Relaxed surfaces of MnMgS2 (P-4m2)

Miller indices refer to the conventional cell with roughly a = 4.0 Å, c = 5.6 Å. A slab's termination, or an adsorbate's site, needn't be the most stable one. Unless it was free, the lattice is the bulk crystal's, which may come from another functional.

A (100) slab (6 Mg, 6 Mn and 12 S atoms), relaxed in r2SCAN with the first 8 atoms held:
24
Lattice="6.8695 0 0 -2.2956 6.4745 0 0 0 24.2289" pbc="T T F"
Mg 3.435 0 11.124
S 5.748 0.792 11.124
Mg -1.148 3.237 11.124
S 1.165 4.03 11.124
Mn 0 0 13.105
S 2.265 0.826 13.105
Mn 2.287 3.237 13.105
S 4.552 4.063 13.105
S 5.826 0.737 7.059
S 1.244 3.974 7.059
Mg -0.867 3.039 7.51
Mg 1.419 6.276 7.51
Mn 6.853 0.011 9.088
S 2.264 0.827 9.136
Mn 2.271 3.249 9.088
S 4.551 4.064 9.136
Mg 3.407 0.019 15.147
S 5.713 0.817 15.057
Mg 5.694 3.257 15.147
S 1.13 4.054 15.057
Mn 2.537 3.06 16.681
Mn -2.045 6.298 16.681
S 2.301 0.801 17.159
S 4.588 4.038 17.159

A (112) slab (12 Mg, 12 Mn and 24 S atoms), relaxed in r2SCAN:
48
Lattice="5.6053 0 0 0 15.8618 0 0 0 24.2749" pbc="T T F"
S 1.388 1.963 7.08
S 1.452 5.961 7.077
S 1.388 9.894 7.08
S 1.452 13.892 7.077
Mg 0.257 3.977 7.561
Mn 0.3 7.904 7.593
Mg 0.257 11.908 7.561
Mn 0.3 15.835 7.593
Mg 2.743 1.98 9.081
Mn 2.71 5.962 9.087
Mg 2.743 9.911 9.081
Mn 2.71 13.893 9.087
S 4.119 4.002 9.216
S 4.135 7.904 9.176
S 4.119 11.933 9.216
S 4.135 15.835 9.176
S 1.342 2.007 11.126
S 1.323 5.93 11.089
S 1.342 9.938 11.126
S 1.323 13.861 11.089
Mg 5.53 0.009 11.196
Mn 5.53 3.962 11.185
Mg 5.53 7.94 11.196
Mn 5.53 11.893 11.185
Mn 2.728 1.996 13.09
S 4.145 3.95 13.148
Mg 2.727 5.949 13.078
Mn 2.728 9.927 13.09
S 4.145 11.881 13.148
Mg 2.727 13.88 13.078
S 4.125 0.028 13.186
S 4.125 7.959 13.186
S 1.317 1.955 15.059
S 1.332 5.984 15.099
S 1.317 9.886 15.059
S 1.332 13.915 15.099
Mg 5.546 3.977 15.194
Mn 5.513 7.926 15.188
Mg 5.546 11.908 15.194
Mn 5.513 15.857 15.188
Mg 3.06 1.98 16.714
Mn 3.102 5.985 16.682
Mg 3.06 9.911 16.714
Mn 3.102 13.915 16.682
S 4.191 3.994 17.195
S 4.254 7.928 17.198
S 4.191 11.925 17.195
S 4.254 15.859 17.198

A (113) slab (16 Mg, 16 Mn and 32 S atoms), relaxed in r2SCAN with the first 22 atoms held:
64
Lattice="10.4895 0 0 2.9954 10.8031 0 0 0 26.7653" pbc="T T F"
S 2.987 0.626 11.414
S 4.485 6.028 11.414
Mg 5.25 1.453 11.827
Mg 6.748 6.854 11.827
S 8.263 4.98 12.24
S 9.761 10.382 12.24
Mn 8.997 0.414 12.605
Mn 10.495 5.815 12.605
S 1.489 3.95 12.969
S 2.987 9.351 12.969
Mg 3.753 4.776 13.383
Mg 5.25 10.178 13.383
S 5.267 2.902 13.796
S 6.765 8.304 13.796
Mn 7.5 3.737 14.16
Mn 8.997 9.139 14.16
S 8.983 1.872 14.525
S 10.481 7.273 14.525
Mg 0.757 2.698 14.938
Mg 2.255 8.1 14.938
S 2.272 0.824 15.352
S 3.77 6.226 15.352
S 6.56 10.503 7.312
S 5.349 5.929 7.427
Mg 5.427 8.297 7.564
S 10.395 10.119 8.228
Mn 5.484 0.691 8.264
S 9.053 4.539 8.273
Mn 7.418 6.125 8.43
Mg 9.501 0 9.037
S 2.369 3.666 9.046
Mg 11.137 5.253 9.117
S 3.75 9.152 9.134
Mn 4.495 4.659 9.343
Mn 5.948 10.136 9.526
S 5.883 2.617 9.733
S 7.398 8.091 9.829
Mg 8.173 3.432 10.243
Mg 9.699 8.926 10.213
S 9.806 1.673 10.718
S 11.251 7.083 10.685
Mn 1.594 2.554 10.97
Mn 3.023 7.874 11.049
Mn 5.971 7.037 15.699
Mn 4.464 1.778 15.809
S 8.98 10.662 16.049
S 7.481 5.191 16.072
Mg 8.272 0.607 16.547
Mg 9.772 5.89 16.53
S 12.779 9.49 16.938
S 11.338 4.027 17.036
Mn 4.562 10.513 17.223
Mn 3.102 5.044 17.434
S 5.922 8.533 17.583
Mg 8.243 9.058 17.649
S 4.454 3.119 17.748
Mg 6.764 3.58 17.726
Mn 11.786 7.806 18.346
S 8.309 1.977 18.527
Mn 10.647 2.177 18.498
S 9.556 7.309 18.501
Mg 4.107 8.67 19.21
S 2.974 6.585 19.346
S 1.29 0.335 19.447

A (101) slab (8 Mg, 8 Mn and 16 S atoms), relaxed in r2SCAN with the first 8 atoms held:
32
Lattice="6.8695 0 0 0 7.9271 0 0 0 27.2691" pbc="T T F"
Mn 0.009 0 12.808
Mg 3.443 1.982 12.808
Mn 0.009 3.964 12.808
Mg 3.443 5.945 12.808
S 4.613 0 13.635
S 1.13 1.982 13.601
S 4.613 3.964 13.635
S 1.13 5.945 13.601
S 4.607 0 7.974
Mn 2.711 0 9.459
Mg 5.642 1.653 9.484
Mg 5.642 6.274 9.484
Mn 2.06 3.964 10.166
S 6.615 3.964 10.218
S 0.363 0 10.406
S 3.402 2.099 10.434
S 3.402 5.829 10.434
Mn 4.578 0 16.035
Mn 4.597 3.964 16.035
Mg 1.162 2.025 16.055
Mg 1.162 5.902 16.055
S 2.296 0 16.8
S 5.716 1.961 16.865
S 2.357 3.964 16.882
S 5.716 5.967 16.865
Mn 2.868 0 19.111
Mg 5.474 2.366 19.256
Mg 5.474 5.561 19.256
Mn 2.268 3.964 19.352
S 3.346 1.979 20.169
S 0.04 3.964 20.184
S 3.346 5.948 20.169
